Relaxed crystal structures

BaMn2H6 (P6/mmm), relaxed in r2SCAN:
{"group": "P6/mmm", "cell": {"a": 4.804, "c": 5.126}, "sites": [["Ba", "1a", 0, 0, 0], ["Mn", "2d", "1/3", "2/3", 0.5], ["H", "6i", 0.5, 0, 0.282]]}

BaMnH3 (Pm-3m), relaxed in r2SCAN:
{"group": "Pm-3m", "cell": {"a": 4.038}, "sites": [["Ba", "1a", 0, 0, 0], ["Mn", "1b", 0.5, 0.5, 0.5], ["H", "3c", 0, 0.5, 0.5]]}

BaLaMn2O6 (Fm-3m), relaxed in r2SCAN:
{"group": "Fm-3m", "cell": {"a": 7.798}, "sites": [["Ba", "4a", 0, 0, 0], ["La", "4b", 0.5, 0.5, 0.5], ["Mn", "8c", 0.25, 0.25, 0.25], ["O", "24d", 0, 0.25, 0.25]]}

Ba2ReMnH6 (Fm-3m), relaxed in r2SCAN:
{"group": "Fm-3m", "cell": {"a": 8.116}, "sites": [["Ba", "8c", 0.25, 0.25, 0.25], ["Mn", "4a", 0, 0, 0], ["Re", "4b", 0.5, 0.5, 0.5], ["H", "24e", 0.2732, 0, 0]]}

Ba2BiMnO6 (Fm-3m), relaxed in r2SCAN:
{"group": "Fm-3m", "cell": {"a": 8.237}, "sites": [["Ba", "8c", 0.25, 0.25, 0.25], ["Bi", "4a", 0, 0, 0], ["Mn", "4b", 0.5, 0.5, 0.5], ["O", "24e", 0.2641, 0, 0]]}
